Relaxed structures: amorphous Ca50La30Ti20

A learned potential made each cell by melting and quenching, and DFT then relaxed it at 0 K.

A cell of the glass, with its volume free (Ca50La30Ti20), relaxed in r2SCAN:
100
Lattice="15.3465 0 0 0 15.3465 0 0 0 15.3465" pbc="T T T"
Ca 8.679 5.404 0.178
La 2.977 12.998 0.371
La 14.802 5.538 0.764
Ca 8.672 12.183 0.827
Ca 5.222 6.473 0.909
Ca 14.671 12.152 1.182
Ca 2.588 3.483 1.965
Ca 11.509 6.512 1.98
La 0.385 15.229 2.052
La 11.864 14.718 2.209
La 2.058 10.072 2.258
Ca 8.363 8.791 2.41
Ca 11.649 10.407 2.372
Ca 7.908 0.06 2.579
La 1.835 6.935 2.645
Ca 4.325 0.4 2.889
Ca 10.049 2.935 2.937
La 6.182 3.55 3.01
Ca 5.697 11.911 2.986
Ca 13.867 3.014 3.138
Ca 14.087 8.102 3.984
Ca 4.978 8.461 3.994
La 13.88 14.667 4.425
Ca 9.599 12.388 4.559
Ca 2.311 13.087 4.579
La 14.306 11.738 4.774
Ca 7.83 6.14 4.934
La 1.762 2.089 5.234
La 3.941 5.138 5.323
La 0.369 5.239 5.628
Ca 11.454 5.183 5.587
Ca 6.48 14.285 5.74
La 8.014 2.546 5.853
Ca 1.896 8.897 5.877
Ca 10.892 8.876 5.876
Ti 4.917 2.167 6.064
Ca 10.633 0.178 6.203
Ca 7.457 9.821 6.401
Ca 13.511 2.434 6.802
La 3.455 0.074 7.466
Ca 4.332 11.492 7.507
Ti 1.015 11.702 7.481
Ca 12.197 12.333 7.495
Ti 5.952 4.086 7.64
La 0.005 14.514 7.618
Ti 3.17 3.537 7.841
La 4.797 7.389 7.93
Ca 14.113 9.198 7.869
La 7.26 0.901 8.512
Ca 8.66 12.647 8.509
Ca 8.469 6.394 8.675
Ca 10.311 3.107 8.918
Ca 12.929 5.869 8.947
Ca 1.457 6.112 8.902
La 0.532 2.266 9.394
La 12.995 0.047 9.627
Ti 4.868 2.469 9.605
Ti 14.863 12.139 9.59
Ti 2.079 13.092 9.609
Ca 10.399 9.48 9.803
Ti 4.731 5.082 9.889
La 1.784 9.958 9.85
Ti 7.136 3.658 10.141
Ca 6.486 9.701 10.292
Ca 5.479 13.705 10.374
Ti 3.019 0.517 10.578
Ti 2.672 3.462 10.951
Ca 9.652 15.246 11.046
La 12.484 12.477 11.091
Ti 0.48 14.377 11.171
Ti 6.426 1.306 11.587
La 3.49 7.475 11.572
Ca 13.679 8.813 11.634
Ca 12.961 3.207 11.757
Ti 5.38 3.694 12.116
La 10.856 6.389 12.174
Ca 0.039 5.716 12.324
Ti 1.155 1.272 12.411
Ca 6.966 6.577 12.359
Ca 3.777 11.328 12.397
Ca 8.52 11.977 12.398
Ca 9.078 3.193 12.569
Ti 2.764 14.455 12.845
Ti 3.881 1.672 12.899
Ca 0.255 11.634 12.975
La 13.313 15.288 13.373
La 3.211 4.679 13.887
Ti 12.504 6.032 14.035
La 10.152 8.747 14.05
Ca 5.914 14.313 14.143
Ti 0.536 14.609 14.31
Ca 11.808 12.121 14.439
La 2.011 8.275 14.462
Ca 9.538 0.124 14.607
La 0.151 2.645 14.762
Ca 5.896 9.797 14.822
Ti 2.578 0.78 15.042
La 5.993 2.499 15.111
Ca 11.878 3.053 15.199
La 13.872 8.687 15.308

A cell of the glass, with its volume free (Ca50La30Ti20), relaxed in r2SCAN:
100
Lattice="15.3541 0 0 0 15.3541 0 0 0 15.3541" pbc="T T T"
La 1.589 9.932 0.02
Ca 13.351 10.897 0.039
Ca 13.641 7.387 0.211
La 8.891 10.084 0.248
La 11.331 1.115 0.424
La 14.39 14.579 0.715
La 1.586 1.801 0.969
Ca 7.815 3.17 1.006
Ca 1.469 5.856 1.12
La 10.381 6.473 1.072
Ti 4.531 14.23 1.19
Ca 10.69 12.915 1.42
Ti 0.569 12.156 1.88
Ti 3.27 11.92 2.008
Ti 6.191 11.953 2.094
La 7.642 14.859 2.229
Ti 2.052 14.35 2.317
Ca 4.71 5.306 2.481
La 4.84 1.629 2.582
La 10.962 3.77 2.728
Ca 3.843 8.778 2.872
Ca 11.634 9.48 3.076
La 0.202 9.588 3.203
Ca 7.612 8.709 3.258
La 14.026 2.194 3.469
Ca 13.772 5.958 3.508
Ti 4.593 13.612 3.724
Ca 11.157 0.139 3.99
Ca 13.464 12.766 3.959
La 1.943 3.002 4.062
Ca 7.832 5.264 4.097
Ca 8.856 12.163 4.435
Ti 0.351 15.24 4.35
Ti 1.742 12.83 4.512
Ti 2.92 15.339 4.934
Ca 8.216 1.969 5.029
La 5.463 11.129 5.079
Ca 1.852 6.441 5.194
Ca 10.59 6.937 5.466
Ca 4.891 3.266 6.036
La 6.356 14.584 6.117
Ca 5.222 7.141 6.283
Ca 2.207 10.034 6.256
Ca 11.235 3.395 6.446
Ti 1.209 1.611 6.546
Ca 13.955 8.41 6.501
Ti 3.776 13.159 6.718
Ca 14.512 4.592 6.803
Ti 1.354 14.384 6.827
Ca 13.629 0.453 6.872
Ca 14.567 12.075 7.03
Ca 11.039 10.79 7.066
Ca 9.988 14.67 7.326
Ti 3.561 0.595 7.516
Ca 7.988 4.754 7.986
Ca 8.16 8.557 8.234
La 6.994 12.336 8.191
Ca 2.391 3.947 8.493
Ca 4.675 9.733 8.993
La 11.482 6.752 9.093
La 6.465 1.264 9.17
Ca 1.312 7.579 9.219
La 1.856 12.118 9.303
Ti 4.194 14.253 9.48
La 1.127 0.205 9.712
Ca 14.135 2.806 9.852
Ca 12.929 13.933 9.984
Ca 10.405 2.791 10.105
Ca 13.441 9.977 10.11
Ca 5.132 5.85 10.342
Ca 9.768 11.115 10.711
Ca 9.04 14.745 10.775
La 3.572 1.743 11.174
La 6.063 12.639 11.175
La 8.974 6.08 11.422
Ca 13.045 5.558 12.025
Ca 6.954 9.177 12.118
Ti 3.08 13.919 12.059
La 7.143 3.026 12.161
Ca 3.233 10.604 12.275
Ti 5.559 15.249 12.335
Ca 1.259 4.47 12.405
Ca 0.121 8.315 12.612
La 12.363 0.998 12.74
Ca 15.203 12.43 12.665
La 0.201 0.786 12.929
Ca 11.169 8.57 13.023
La 11.359 13.43 13.394
Ca 3.684 7.15 13.61
La 8.533 0.706 13.835
La 10.321 4.302 13.857
Ti 3.307 0.134 14.247
Ti 4.704 13.234 14.166
La 7.737 12.785 14.367
Ca 4.275 3.453 14.485
Ti 5.889 0.568 14.9
Ca 7.098 6.518 14.882
Ti 2.071 13.179 15.156
Ca 13.808 3.713 15.273
La 5.257 10.238 15.342

A cell of the glass, with its volume free (Ca50La30Ti20), relaxed in r2SCAN:
100
Lattice="15.3394 0 0 0 15.3394 0 0 0 15.3394" pbc="T T T"
Ca 11.462 15.04 0.024
La 8.447 1.611 0.236
La 7.715 10.672 0.321
La 9.096 7.478 0.499
Ca 2.226 12.916 0.718
Ti 5.786 0.026 0.77
Ca 13.355 6.918 0.994
La 4.816 3.267 1.112
Ca 11.523 10.306 1.178
Ca 0.044 0.497 1.366
La 10.919 4.066 1.415
Ca 1.596 6.496 1.594
La 6.173 7.43 1.61
Ca 15.302 9.935 1.733
Ca 3.74 9.823 1.781
La 7.602 4.488 2.258
Ti 13.915 4.235 2.611
La 6.004 12.67 2.746
Ca 9.776 13.125 2.794
Ca 3.49 0.141 2.96
Ca 1.637 3.335 3.229
La 10.693 7.01 3.236
Ca 12.213 1.426 3.318
Ca 13.461 12.951 3.295
Ca 7.824 0.61 3.68
La 8.633 9.7 3.844
Ti 14.926 6.002 4.138
Ca 4.113 5.982 4.179
Ca 1.773 12.075 4.309
Ca 13.326 8.978 4.455
Ca 5.408 2.796 4.829
Ti 12.431 5.161 4.802
Ca 0.436 0.105 5.157
La 1.526 8.333 5.247
Ca 7.521 6.52 5.285
Ca 5.125 10.039 5.309
Ca 9.695 3.458 5.694
La 14.223 3.233 5.772
Ca 10.907 14.863 6.131
Ti 1.664 5.233 6.248
La 10.864 10.873 6.348
Ca 4.257 14.305 6.352
Ti 14.465 6.344 6.507
Ca 7.696 12.616 6.557
La 11.007 7.261 6.71
La 2.699 2.327 7.005
Ca 14.115 12.93 7.132
La 3.992 7.498 7.583
Ca 7.229 0.831 7.667
Ca 14.311 9.427 7.931
Ca 2.302 11.409 7.927
Ca 6.245 4.37 7.98
Ca 7.868 8.904 8.067
La 13.754 1.167 8.261
La 12.47 4.882 8.291
Ti 1.116 6.709 8.354
Ti 0.498 4.137 8.7
Ti 3.211 4.652 8.947
Ca 10.322 1.756 9.289
La 11.026 12.94 9.256
Ca 1.566 15.095 9.408
Ti 4.048 2.106 9.522
Ca 9.236 5.623 9.995
Ca 11.294 9.251 9.984
Ca 5.147 10.499 10.009
Ca 5.271 14.234 10.062
La 8.304 11.94 10.25
La 14.192 6.674 10.366
La 1.781 8.884 10.53
La 5.19 6.73 10.707
Ca 14.732 11.983 10.825
Ti 1.795 2.948 10.927
Ti 1.908 5.728 10.883
La 6.775 2.636 11.145
Ca 13.919 3.191 11.362
Ti 4.071 3.942 11.643
Ca 12.667 15.053 11.761
Ti 3.763 1.269 12.09
La 8.505 15.016 12.092
Ca 8.402 8.743 12.271
Ca 3.037 12.584 12.464
Ca 10.45 2.769 12.823
La 0.816 0.233 12.97
Ti 6.945 12.302 13.027
Ca 11.42 6.149 13.128
Ca 13.379 9.289 13.202
Ca 10.49 11.973 13.171
Ti 5.606 14.638 13.406
Ca 0.114 5.942 13.554
La 5.292 9.723 13.693
La 7.345 5.002 13.789
Ti 5.575 1.994 13.946
Ca 3.851 6.328 14.046
Ca 1.598 9.395 13.979
La 2.057 2.981 14.27
Ca 14.213 12.661 14.607
Ti 3.573 0.352 14.837
La 13.51 3.01 15.025
Ti 5.312 12.723 15.146
Ti 7.743 13.845 15.102

A cell of the glass, with its volume free (Ca50La30Ti20), relaxed in r2SCAN:
100
Lattice="15.374 0 0 0 15.374 0 0 0 15.374" pbc="T T T"
Ca 3.266 7.26 0.131
Ca 5.763 0.413 0.207
Ca 12.475 0.84 0.245
La 14.64 7.378 0.534
Ca 14.511 13.237 0.797
Ca 3.485 12.561 1.112
Ca 9.398 14.689 1.164
Ca 6.925 5.603 1.433
La 12.562 10.124 1.353
La 0.891 9.971 1.74
Ti 11.944 6.737 1.944
La 8.922 8.945 1.911
Ca 3.636 3.596 2.074
Ca 10.947 3.323 2.417
La 5.699 9.026 2.471
Ca 0.03 1.475 2.696
Ca 7.32 2.226 2.878
La 14.747 5.054 2.892
Ti 9.509 6.168 3.384
La 9.386 11.727 3.405
Ca 3.58 0.248 3.485
Ti 13.712 7.968 3.561
Ca 2.483 6.917 3.698
La 6.646 13.513 3.654
Ca 12.418 14.405 3.671
Ti 11.076 8.31 3.982
Ca 0.846 13.168 3.995
Ti 12.018 5.868 4.488
La 3.492 10.528 4.454
Ti 8.008 8.196 4.797
La 13.308 11.019 4.751
Ca 6 5.473 4.95
Ti 6.688 10.569 5.165
Ca 12.868 2.267 5.591
Ca 2.661 3.431 5.57
La 9.287 3.901 5.626
Ca 9.468 0.034 5.659
Ti 10.046 10.081 5.97
Ti 9.945 6.917 6.052
Ca 0.523 8.867 6.09
Ca 6.092 1.57 6.263
Ti 12.639 7.934 6.292
Ti 10.873 12.563 6.302
La 4.454 13.205 6.328
Ti 5.534 8.502 6.394
Ti 8.176 12.14 6.434
La 14.745 5.304 6.499
Ca 0.834 0.516 6.554
La 13.463 13.679 7.282
Ca 3.036 6.641 7.449
Ti 8.015 9.243 7.389
Ti 3.559 10.087 7.444
Ti 12.513 10.654 7.613
La 0.839 11.963 7.601
Ti 6.032 10.881 7.852
La 11.821 5.482 8.031
La 7.763 6.172 8.155
Ti 10.776 8.628 8.153
Ti 9.708 11.195 8.43
La 5.302 4.204 8.811
Ca 3.784 0.591 8.899
Ca 7.159 14.188 8.857
Ca 9.108 2.576 9.053
Ca 1.393 3.588 9.067
Ca 13.319 2.215 9.301
Ca 10.711 14.394 9.314
La 13.852 8.085 9.361
Ca 5.512 8.333 9.817
La 1.962 9.054 9.768
Ca 3.635 12.243 9.895
Ca 0.495 14.862 10.28
La 14.788 11.309 10.602
La 11.591 11.234 10.827
Ca 9.312 8.328 10.944
Ca 7.393 11.325 11.157
Ca 11.093 5.096 11.4
Ca 6.643 1.584 11.487
Ca 14.842 5.252 11.647
Ca 7.436 5.137 11.796
Ca 3.318 6.048 11.763
Ca 2.898 2.205 12.042
Ca 11.164 1.625 12.228
Ca 4.659 14.065 12.719
Ca 8.825 14.276 12.807
La 12.936 13.607 12.877
La 12.373 8.244 13.139
La 0.507 8.854 13.108
Ca 3.996 10.246 13.141
La 14.874 1.381 13.159
La 1.035 12.531 13.281
Ti 13.635 10.851 13.705
Ca 6.813 8.184 13.919
La 10.36 10.883 14.189
Ca 5.163 3.842 14.266
La 8.777 2.751 14.637
Ca 12.779 4.361 14.704
Ca 9.825 6.404 14.79
Ca 1.188 4.182 14.878
La 1.83 0.337 15.026
Ca 6.962 11.901 15.354

A cell of the glass, with its volume free (Ca50La30Ti20), relaxed in r2SCAN:
100
Lattice="15.3937 0 0 0 15.3937 0 0 0 15.3937" pbc="T T T"
Ca 7.533 13.198 0.244
La 4.478 4.025 0.294
La 14.713 10.527 0.418
Ti 2.456 10.912 0.647
La 3.594 13.987 0.648
Ti 1.774 8.241 1.08
Ca 11.312 7.744 1.193
La 8.053 3.132 1.294
Ca 8.103 9.473 1.334
La 0.178 13.663 1.55
Ca 1.733 1.784 1.777
La 11.728 13.818 1.83
Ti 2.021 5.782 2.046
Ca 5.068 7.103 2.11
Ca 14.425 4.266 2.424
Ca 5.132 11.269 2.645
Ca 11.583 2.084 2.676
La 8.923 0.044 2.811
Ca 5.392 1.103 2.838
La 12.607 10.833 3.001
Ca 14.619 7.751 3.473
La 1.607 10.723 3.467
La 10.042 5.389 3.628
La 2.85 3.946 4.05
Ca 9.129 11.786 4.101
Ca 14.638 0.793 4.335
La 14.656 12.566 4.306
Ca 2.799 14.249 4.551
La 10.6 8.377 4.651
Ca 7.048 8.635 4.738
Ca 6.344 4.87 4.767
Ca 2.889 7.497 4.984
La 11.098 14.496 5.262
Ca 8.595 2.138 5.606
La 0.381 4.746 5.821
Ca 6.616 13.844 5.788
Ca 12.245 3.002 6.209
La 12.696 6.471 6.456
Ca 5.027 1.799 6.604
Ca 4.029 10.803 6.632
Ca 15.388 9.334 6.654
Ca 12.265 11.242 6.775
La 9.321 5.858 7.026
Ca 1.435 1.352 7.125
La 0.707 12.765 7.521
Ca 8.991 9.72 7.685
La 3.235 4.826 7.835
Ca 5.753 7.517 7.788
Ca 13.266 15.167 8.018
La 9.568 13.578 8.126
Ti 15.097 6.585 8.365
Ca 3.79 14.247 8.607
Ca 10.112 1.754 8.839
Ti 2.392 7.753 8.765
La 6.993 4.152 8.973
Ca 14.557 3.413 9.171
La 12.451 8.421 9.28
Ca 6.454 11.537 9.613
Ti 0.11 8.722 9.801
Ca 6.798 0.552 9.863
Ca 11.406 4.957 10.081
La 2.468 10.858 10.076
Ca 13.662 12.035 10.144
Ti 1.298 5.665 10.346
La 3.527 2.607 10.433
Ti 3.927 6.075 10.482
Ti 4.865 8.636 10.577
Ca 8.079 7.317 10.729
Ca 0.572 15.192 10.72
Ti 14.277 6.626 11.044
Ca 10.237 10.776 11.007
Ti 2.373 8.147 11.474
Ca 12.328 1.227 11.712
Ca 9.199 14.121 12.018
La 5.872 4.753 12.182
Ca 4.836 13.648 12.224
Ca 8.957 3.03 12.358
La 14.335 9.352 12.605
Ti 4.154 10.266 12.632
La 14.768 4.077 12.836
Ti 2.835 4.761 12.757
Ca 11.225 7.446 12.883
Ti 4.688 7.569 13.038
Ti 0.998 6.643 13.079
La 7.003 10.117 13.117
La 1.55 12.419 13.299
Ca 13.158 13.462 13.561
Ca 2.259 1.385 13.666
Ti 2 9.174 14.036
Ca 6.218 1.073 14.083
Ca 7.782 6.452 14.737
Ca 10.833 11 14.734
Ti 4.587 11.798 14.762
Ca 11.407 4.21 14.943
Ti 3.109 6.52 14.931
La 10.162 0.496 15.059
Ti 1.327 4.563 15.106
Ca 14.07 1.299 15.202
Ti 4.542 9.213 15.214
Ca 14.441 6.82 15.3

A cell of the glass, with its volume free (Ca50La30Ti20), relaxed in r2SCAN:
100
Lattice="15.3818 0 0 0 15.3818 0 0 0 15.3818" pbc="T T T"
La 7.983 0.75 0.164
Ca 13.907 13.502 0.245
Ca 6.35 11.988 0.384
Ca 2.348 12.586 0.512
Ca 14.047 1.939 0.613
Ca 2.878 2.012 0.77
Ca 9.914 12.873 1.219
Ca 12.315 9.822 1.49
Ca 8.606 5.576 1.623
Ca 0.658 8.309 1.721
Ca 12.533 5.941 2.181
La 8.392 9.393 2.268
La 10.37 1.377 2.433
Ca 4.599 5.837 2.384
Ca 4.813 14.651 2.371
Ca 4.397 9.509 2.549
Ca 0.742 4.43 2.73
Ca 6.543 2.606 3.141
La 14.876 11.523 3.184
La 0.782 15.094 3.25
La 12.889 14.457 3.646
La 7.973 14.456 4.03
La 13.573 2.282 4.38
Ti 13.961 8.803 4.364
La 6.863 11.51 4.642
La 2.951 1.626 4.708
La 10.621 11.938 4.656
La 11.003 8.696 4.827
La 3.009 12.143 4.818
Ca 7.366 7.103 4.945
Ca 1.805 7.21 4.869
Ca 10.057 4.27 4.972
La 13.751 6.089 5.585
La 10.535 0.501 5.941
Ti 0.412 10.159 5.867
Ti 0.165 12.951 5.99
Ti 13.286 11.137 6.065
Ca 4.74 4.736 6.185
La 5.143 14.817 6.409
Ti 15.127 0.381 6.456
Ca 4.516 8.948 6.52
Ca 0.854 3.753 6.587
La 7.343 1.9 6.732
Ti 12.987 13.885 6.761
Ti 2.129 14.574 6.897
Ti 7.995 13.944 7.05
Ti 13.618 8.774 7.133
La 8.475 10.21 7.499
Ca 12.645 2.679 7.783
Ca 10.837 6.659 7.772
Ti 1.964 11.953 7.805
Ti 11.43 10.169 7.912
Ti 10.505 12.904 7.915
La 3.379 1.774 8.116
Ca 1.158 8.241 8.234
Ti 14.986 10.984 8.244
Ca 5.355 11.954 8.489
Ti 15.237 13.842 8.492
Ti 9.498 0.091 8.848
Ca 6.847 6.96 8.9
Ti 12.799 12.267 9.135
Ti 12.481 14.951 9.06
Ca 9.522 3.602 9.209
Ca 14.341 5.537 9.299
Ca 2.855 5.384 9.373
Ti 8.373 13.047 9.52
Ca 0.131 1.516 9.754
Ca 6.278 15.341 9.899
La 2.796 14.259 10.04
Ca 6.054 3.539 10.063
Ti 10.288 11.247 10.092
Ca 3.674 9.381 10.325
La 10.2 8.413 10.552
La 13.289 9.233 10.709
Ti 10.713 13.885 10.658
La 0.905 11.745 11.066
Ca 12.049 1.757 11.379
Ca 11.856 5.447 11.6
La 13.749 13.732 11.649
Ca 7.287 9.955 11.731
La 0.759 7.423 11.991
La 8.41 1.562 12.138
Ca 3.198 2.756 12.061
Ca 4.787 6.539 12.259
Ca 8.3 5.671 12.369
Ca 4.433 12.26 12.52
Ca 15.033 3.705 12.828
La 8.173 13.463 12.77
Ca 11.245 11.321 13.223
Ca 1.212 15.2 13.392
La 5.202 0.194 13.778
Ca 14.966 10.414 14.11
La 13.988 6.942 14.163
Ca 11.209 15.273 14.184
Ca 3.174 9.229 14.261
Ca 10.348 7.926 14.422
Ca 10.817 3.712 14.674
Ca 6.023 3.825 14.662
Ca 2.255 5.592 14.837
La 6.676 8.171 15.137
